Relaxed structures: F-43m GaAs(110) on I41/amd TiO2(112)

4 cells of GaAs(110) on 3 of TiO2(112), with [001] along [11-1]; the film is strained by +0.5% and −3.4% in the plane and +1.3% along its normal. The learned potential PET-MAD placed the film on the substrate, for up to three pairs of terminations. DFT then relaxed up to 6 Å on each side of the interface, with the rest of the substrate held and the rest of the film rigid, and the same atoms of each slab alone.

The interface (48 As, 48 Ga, 96 O and 48 Ti atoms), relaxed in r2SCAN+rVV10:
240
Lattice="0 5.4594 0 -16.0597 0 0 0 0 56" pbc="T T F"
O -10.784 2.22 6.759
O -5.431 2.22 6.759
O -0.078 2.22 6.759
O -11.97 4.95 6.761
O -6.616 4.95 6.761
O -1.263 4.95 6.761
Ti -11.832 1.005 7.746
Ti -6.478 1.005 7.746
Ti -1.125 1.005 7.746
Ti -10.923 3.733 7.746
Ti -5.57 3.733 7.746
Ti -0.217 3.733 7.746
O -15.993 0.151 8.74
O -10.64 0.151 8.74
O -5.286 0.151 8.74
O -12.113 2.88 8.741
O -6.76 2.88 8.741
O -1.406 2.88 8.741
O -13.38 0.786 9.001
O -8.027 0.786 9.001
O -2.674 0.786 9.001
O -14.726 3.515 9.003
O -9.373 3.515 9.003
O -4.019 3.515 9.003
Ti -13.465 2.453 10.028
Ti -8.112 2.453 10.028
Ti -2.759 2.453 10.028
Ti -14.641 5.182 10.025
Ti -9.287 5.182 10.025
Ti -3.934 5.182 10.025
O -14.734 1.464 10.994
O -9.381 1.464 10.994
O -4.028 1.464 10.994
O -13.372 4.193 10.995
O -8.019 4.193 10.995
O -2.665 4.193 10.995
O -12.069 2.121 11.378
O -6.716 2.121 11.378
O -1.363 2.121 11.378
O -16.037 4.851 11.377
O -10.683 4.851 11.377
O -5.33 4.851 11.377
Ti -10.707 1.102 12.34
Ti -5.353 1.102 12.34
Ti 0 1.102 12.34
Ti -12.045 3.832 12.34
Ti -6.692 3.832 12.34
Ti -1.338 3.832 12.34
O -12.045 0.102 13.313
O -6.692 0.102 13.313
O -1.338 0.102 13.313
O -10.707 2.831 13.313
O -5.353 2.831 13.313
O 0 2.831 13.313
O -14.721 0.79 13.7
O -9.368 0.79 13.7
O -4.015 0.79 13.7
O -13.383 3.52 13.7
O -8.03 3.52 13.7
O -2.677 3.52 13.7
Ti -14.721 2.519 14.673
Ti -9.368 2.519 14.673
Ti -4.015 2.519 14.673
Ti -13.383 5.249 14.673
Ti -8.03 5.249 14.673
Ti -2.677 5.249 14.673
O -13.383 1.519 15.646
O -8.03 1.519 15.646
O -2.677 1.519 15.646
O -14.721 4.249 15.646
O -9.368 4.249 15.646
O -4.015 4.249 15.646
O -10.707 2.208 16.033
O -5.353 2.208 16.033
O 0 2.208 16.033
O -12.045 4.937 16.033
O -6.692 4.937 16.033
O -1.338 4.937 16.033
Ti -12.045 1.207 17.006
Ti -6.692 1.207 17.006
Ti -1.338 1.207 17.006
Ti -10.707 3.937 17.006
Ti -5.353 3.937 17.006
Ti 0 3.937 17.006
O -10.707 0.207 17.978
O -5.353 0.207 17.978
O 0 0.207 17.978
O -12.045 2.937 17.978
O -6.692 2.937 17.978
O -1.338 2.937 17.978
O -13.383 0.895 18.366
O -8.03 0.895 18.366
O -2.677 0.895 18.366
O -14.721 3.625 18.366
O -9.368 3.625 18.366
O -4.015 3.625 18.366
Ti -13.383 2.625 19.338
Ti -8.03 2.625 19.338
Ti -2.677 2.625 19.338
Ti -14.721 5.354 19.338
Ti -9.368 5.354 19.338
Ti -4.015 5.354 19.338
O -2.612 4.371 20.233
O -14.774 1.627 20.268
O -9.346 1.606 20.347
O -4.049 1.638 20.285
O -13.359 4.351 20.301
O -8.059 4.34 20.369
O -1.354 2.237 20.682
O -12.092 2.262 20.731
O -16.039 4.971 20.682
O -5.387 5.034 20.74
O -10.745 5.089 20.677
O -6.723 2.331 20.77
Ti -5.366 1.33 21.631
Ti -1.291 3.956 21.59
Ti -16.047 1.236 21.659
Ti -10.756 1.333 21.674
Ti -12.001 4.074 21.657
Ti -6.735 4.055 21.804
O -10.625 3.058 22.507
O -1.186 0.138 22.743
O -0.135 2.884 22.718
O -2.812 3.687 22.691
O -11.969 0.272 22.796
O -6.506 0.303 22.799
O -14.617 0.925 22.82
O -5.46 2.966 22.814
O -3.928 0.932 22.884
O -13.307 3.687 22.972
O -9.4 0.995 23.163
O -8.129 4.024 23.167
Ti -14.611 2.784 23.814
Ti -3.772 2.752 23.838
Ti -2.662 0.1 23.899
Ti -9.32 2.781 23.944
Ti -7.911 0.407 24.044
Ti -13.492 0.085 24.065
O -7.743 2.008 24.741
O -2.613 1.649 24.797
O -14.79 4.304 24.854
O -13.836 1.673 24.99
O -3.403 4.168 25.021
O -10.407 2.973 25.282
As -0.781 0.177 26.578
As -8.729 5.319 26.604
As -4.917 0.382 26.708
As -12.587 5.295 26.654
Ga -10.668 3.898 26.875
Ga -14.826 4.348 26.898
Ga -2.902 4.489 26.965
Ga -6.659 4.354 27.267
Ga -12.765 1.242 28.637
Ga -8.736 1.253 28.663
Ga -0.794 1.337 28.677
As -14.785 2.637 28.671
As -2.785 2.765 28.725
As -10.745 2.564 28.844
Ga -4.766 1.374 28.882
As -6.783 2.673 28.921
Ga -14.791 4 30.726
As -12.795 5.402 30.743
As -0.724 5.441 30.749
Ga -10.782 4.031 30.788
Ga -2.715 4.049 30.786
As -8.785 5.423 30.763
As -4.741 5.397 30.827
Ga -6.79 4.093 30.869
Ga -12.784 1.304 32.805
Ga -8.769 1.304 32.805
Ga -4.754 1.304 32.805
Ga -0.739 1.304 32.805
As -14.791 2.675 32.805
As -10.776 2.675 32.805
As -6.761 2.675 32.805
As -2.746 2.675 32.805
Ga -14.791 4.034 34.828
Ga -10.776 4.034 34.828
Ga -6.761 4.034 34.828
Ga -2.746 4.034 34.828
As -12.783 5.404 34.828
As -8.768 5.404 34.828
As -4.753 5.404 34.828
As -0.739 5.404 34.828
Ga -12.784 1.304 36.851
Ga -8.769 1.304 36.851
Ga -4.754 1.304 36.851
Ga -0.739 1.304 36.851
As -14.791 2.675 36.851
As -10.776 2.675 36.851
As -6.761 2.675 36.851
As -2.746 2.675 36.851
Ga -14.791 4.034 38.875
Ga -10.776 4.034 38.875
Ga -6.761 4.034 38.875
Ga -2.746 4.034 38.875
As -12.783 5.404 38.874
As -8.768 5.404 38.874
As -4.753 5.404 38.874
As -0.739 5.404 38.874
Ga -12.784 1.304 40.898
Ga -8.769 1.304 40.898
Ga -4.754 1.304 40.898
Ga -0.739 1.304 40.898
As -14.791 2.675 40.898
As -10.776 2.675 40.898
As -6.761 2.675 40.898
As -2.746 2.675 40.898
Ga -14.791 4.034 42.921
Ga -10.776 4.034 42.921
Ga -6.761 4.034 42.921
Ga -2.746 4.034 42.921
As -12.783 5.404 42.921
As -8.768 5.404 42.921
As -4.753 5.404 42.921
As -0.739 5.404 42.921
Ga -12.784 1.319 44.923
Ga -8.77 1.319 44.923
Ga -4.755 1.319 44.923
Ga -0.74 1.319 44.923
As -14.792 2.7 44.961
As -10.777 2.7 44.961
As -6.763 2.7 44.961
As -2.748 2.7 44.961
As -12.787 5.403 46.942
As -8.772 5.403 46.942
As -4.757 5.403 46.942
As -0.742 5.403 46.942
Ga -14.793 4.02 47.053
Ga -10.778 4.02 47.053
Ga -6.763 4.02 47.053
Ga -2.748 4.02 47.053
Ga -12.791 1.713 48.579
Ga -8.776 1.713 48.579
Ga -4.761 1.713 48.579
Ga -0.746 1.713 48.579
As -14.799 2.887 49.247
As -10.784 2.887 49.247
As -6.769 2.887 49.247
As -2.754 2.887 49.247

The strained slab of F-43m GaAs(110) alone (48 As and 48 Ga atoms), relaxed in r2SCAN+rVV10:
96
Lattice="0 5.4594 0 -16.0597 0 0 0 0 35.84" pbc="T T F"
As -12.787 0.139 6.533
As -8.772 0.138 6.534
As -4.756 0.137 6.534
As -0.741 0.139 6.533
Ga -14.794 4.429 7.211
Ga -10.78 4.429 7.211
Ga -6.764 4.429 7.212
Ga -2.748 4.429 7.211
Ga -12.784 1.271 8.727
Ga -8.769 1.27 8.727
Ga -4.754 1.271 8.727
Ga -0.739 1.271 8.727
As -14.791 2.658 8.842
As -10.777 2.658 8.842
As -6.762 2.658 8.842
As -2.747 2.658 8.842
As -12.785 5.415 10.816
As -8.77 5.415 10.816
As -4.755 5.415 10.816
As -0.74 5.415 10.816
Ga -14.792 4.035 10.864
Ga -10.777 4.035 10.864
Ga -6.762 4.035 10.864
Ga -2.747 4.035 10.864
Ga -12.785 1.29 12.863
Ga -8.77 1.29 12.863
Ga -4.755 1.29 12.863
Ga -0.74 1.29 12.863
As -14.792 2.661 12.863
As -10.777 2.661 12.863
As -6.763 2.661 12.863
As -2.748 2.661 12.863
Ga -14.793 4.019 14.887
Ga -10.778 4.019 14.887
Ga -6.763 4.019 14.887
Ga -2.748 4.019 14.887
As -12.785 5.39 14.887
As -8.77 5.39 14.887
As -4.755 5.39 14.887
As -0.74 5.39 14.887
Ga -12.785 1.29 16.91
Ga -8.77 1.29 16.91
Ga -4.755 1.29 16.91
Ga -0.74 1.29 16.91
As -14.792 2.661 16.91
As -10.777 2.661 16.91
As -6.763 2.661 16.91
As -2.748 2.661 16.91
Ga -14.793 4.019 18.933
Ga -10.778 4.019 18.933
Ga -6.763 4.019 18.933
Ga -2.748 4.019 18.933
As -12.785 5.39 18.933
As -8.77 5.39 18.933
As -4.755 5.39 18.933
As -0.74 5.39 18.933
Ga -12.785 1.29 20.956
Ga -8.77 1.29 20.956
Ga -4.755 1.29 20.956
Ga -0.74 1.29 20.956
As -14.792 2.661 20.956
As -10.777 2.661 20.956
As -6.763 2.661 20.956
As -2.748 2.661 20.956
Ga -14.793 4.019 22.98
Ga -10.778 4.019 22.98
Ga -6.763 4.019 22.98
Ga -2.748 4.019 22.98
As -12.785 5.39 22.98
As -8.77 5.39 22.98
As -4.755 5.39 22.98
As -0.74 5.39 22.98
Ga -12.786 1.305 24.982
Ga -8.771 1.305 24.982
Ga -4.756 1.305 24.982
Ga -0.741 1.305 24.982
As -14.794 2.686 25.02
As -10.779 2.686 25.02
As -6.764 2.686 25.02
As -2.749 2.686 25.02
As -12.788 5.389 27.001
As -8.773 5.389 27.001
As -4.758 5.389 27.001
As -0.744 5.389 27.001
Ga -14.795 4.006 27.112
Ga -10.78 4.006 27.112
Ga -6.765 4.006 27.112
Ga -2.75 4.006 27.112
Ga -12.793 1.699 28.637
Ga -8.778 1.699 28.637
Ga -4.763 1.699 28.637
Ga -0.748 1.699 28.637
As -14.8 2.873 29.306
As -10.785 2.873 29.306
As -6.77 2.873 29.306
As -2.755 2.873 29.306
